Relaxed structures: Pt2Ge on AlGaAs2(001)

The contact is strained to fit the semiconductor's face, in one or more orientations, and the learned potential PET-MAD chose the terminations. DFT then relaxed each cell, with the semiconductor's middle held.

A periodic cell with two interfaces (Al29As49Ga25Ge30Pt62), relaxed in r2SCAN:
195
Lattice="8.0294 0 0 0 12.0441 0 2.96 -3.8554 39.6356" pbc="T T T"
As 2.007 0 0
As 6.022 0 0
As 2.007 4.015 0
As 6.022 4.015 0
As 2.007 8.029 0
As 6.022 8.029 0
Al 2.007 2.007 1.411
Al 6.022 2.007 1.411
Al 2.007 6.022 1.411
Al 6.022 6.022 1.411
Al 2.007 10.037 1.411
Al 6.022 10.037 1.411
As 4.015 2.007 2.822
As 8.029 2.007 2.822
As 4.015 6.022 2.822
As 8.029 6.022 2.822
As 4.015 10.037 2.822
As 8.029 10.037 2.822
Ga 4.015 0 4.245
Ga 8.029 0 4.245
Ga 4.015 4.015 4.245
Ga 8.029 4.015 4.245
Ga 4.015 8.029 4.245
Ga 8.029 8.029 4.245
As 2.009 0.023 5.662
As 6.033 0.015 5.66
As 2.011 4.03 5.676
As 6.035 4.037 5.675
As 2.012 8.023 5.661
As 6.029 8.016 5.668
Al 2.028 10.045 7.049
Al 2.014 2.027 7.101
Al 6.065 2.026 7.081
Al 2.041 6.034 7.114
Al 6.061 6.029 7.135
Al 6.049 10.039 7.054
As 4.039 10.045 8.438
As 4.054 2.019 8.473
As 8.046 2.051 8.547
As 8.06 10.045 8.458
As 4.047 6.031 8.554
As 8.086 6.06 8.572
Ga 4.07 -0.007 9.864
Ga 8.083 -0.021 9.899
Ga 4.116 8.097 9.925
Ga 4.015 3.986 9.954
Ga 8.068 4.064 10.027
Ga 8.122 8.11 9.972
As 6.061 -0.062 11.305
As 2.077 -0.02 11.277
As 2.05 3.726 11.368
As 6.008 4.088 11.368
As 6.118 8.233 11.352
As 2.144 8.299 11.369
Al 6.1 1.893 12.807
Al 5.926 6.324 12.816
Pt 2.601 10.196 12.866
Al 1.837 1.698 13.021
Ga 2.187 6.523 13.025
Pt 6.145 10.114 13.028
Al 8.431 -1.156 13.735
Pt 2.365 4.175 13.756
Pt 5.834 4.123 13.916
Ge 4.534 -0.382 13.981
Pt 8.006 6.103 14.158
Pt 4.024 2.044 14.28
Pt 7.816 1.147 14.422
Al 8.169 3.535 14.363
Ge 3.788 8.697 14.429
Pt 4.177 6.322 14.62
Ge 7.502 8.482 14.572
Pt 2.34 -0.02 15.085
Pt 1.613 9.362 15.562
Pt 5.661 9.652 15.774
Ge 4.363 4.12 15.912
Pt 5.556 0.528 16.071
Pt 1.906 6.696 16.108
Pt 7.924 -0.814 16.413
Pt 6.746 3.019 16.398
Pt 1.948 3.844 16.454
Ge 7.878 5.287 16.53
Ge 1.403 1.49 16.792
Ge 5.171 7.367 16.769
Ge 3.486 -1.446 16.874
Ge 9.143 7.653 18.199
Ge 5.125 1.699 18.318
Pt 5.031 4.186 18.293
Pt 6.849 6.481 18.311
Pt 2.992 0.434 18.437
Pt 7.593 1.076 18.39
Pt 1.501 10.024 18.399
Ge 6.937 -1.413 18.545
Pt 3.46 6.734 18.494
Pt 4.877 9.335 18.465
Pt 8.184 3.815 18.695
Ge 2.584 4.43 18.913
Pt 7.457 8.624 19.962
Pt 5.245 -0.283 20.124
Pt 9.136 6.035 20.201
Ge 9.061 1.874 20.312
Pt 3.442 2.549 20.25
Ge 5.125 7.696 20.328
Ge 2.884 -0.975 20.545
Pt 6.429 2.441 20.526
Ge 6.868 4.961 20.502
Pt 2.707 8.629 20.533
Pt 8.338 -0.659 20.592
Pt 4.382 5.338 20.789
Pt 7.236 6.9 22.169
Ge 6.147 0.614 22.253
Ge 1.959 6.997 22.339
Ge 7.718 9.467 22.288
Pt 1.933 4.564 22.438
Pt 3.58 0.701 22.454
Pt 8.528 1.193 22.644
Ge 3.975 3.16 22.576
Pt 5.516 -1.68 22.7
Pt 4.404 7.557 22.678
Pt 1.969 -1.577 22.791
Pt 6.122 4.256 22.75
Ge 7.981 3.174 24.062
Pt 8.871 8.235 24.169
Ge 5.909 6.348 24.311
Pt 5.861 1.892 24.427
Pt 3.821 5.009 24.413
Ge 3.328 9.047 24.365
Pt 2.273 2.457 24.526
Pt 8.286 5.559 24.466
Pt 7.685 -1.035 24.604
Ge 1.877 0.099 24.71
Pt 4.207 -0.748 24.963
Pt 5.878 8.714 24.966
Ge 4.308 3.096 25.843
Ge 2.182 5.802 26.081
Ge 6.214 0.188 26.155
Ge 7.966 9.329 26.389
Pt 2.352 8.175 26.533
Ge 7.071 5.147 26.619
Pt 7.413 2.719 26.652
Pt 4.872 6.251 26.671
Pt 8.828 -0.022 27.015
Al 9.881 2.392 27.172
Ge 3.237 -0.627 27.259
Al 5.157 8.599 27.303
Pt 3.661 3.967 27.938
Pt 9.015 4.731 28.009
Al 8.887 7.722 28.544
Pt 6.604 0.526 28.555
Al 5.743 2.884 28.567
Pt 3.293 -2.627 28.75
Pt 7.086 -2.554 28.727
Pt 3.911 1.155 28.83
Pt 2.965 6.493 28.808
Pt 6.747 6.481 28.762
Al 9.118 -1.29 29.392
Pt 9.267 1.201 29.406
Al 4.963 -1.011 29.699
As 4.876 7.635 29.877
Pt 7.121 4.097 30.207
As 7.267 1.742 30.633
As 2.963 2.053 30.953
As 6.961 -1.829 31.148
As 10.305 6.218 31.114
As 7.772 6.371 31.061
As 2.887 -1.798 31.16
Ga 2.786 4.104 32.344
Ga 2.998 0.246 32.548
Ga 2.902 8.197 32.513
Ga 7.042 0.193 32.566
Ga 6.914 4.314 32.608
Ga 6.975 8.244 32.586
As 4.831 4.185 33.865
As 4.929 8.163 33.947
As 5.009 0.168 33.958
As 9.03 0.164 33.982
As 8.943 4.142 33.967
As 8.976 8.203 34.013
Al 4.967 -1.848 35.38
Al 8.982 -1.848 35.38
Al 4.967 2.167 35.38
Al 8.982 2.167 35.38
Al 4.967 6.181 35.38
Al 8.982 6.181 35.38
As 2.96 -1.848 36.791
As 6.975 -1.848 36.791
As 2.96 2.167 36.791
As 6.975 2.167 36.791
As 2.96 6.181 36.791
As 6.975 6.181 36.791
Ga 2.96 0.159 38.213
Ga 6.975 0.159 38.213
Ga 2.96 4.174 38.213
Ga 6.975 4.174 38.213
Ga 2.96 8.189 38.213
Ga 6.975 8.189 38.213
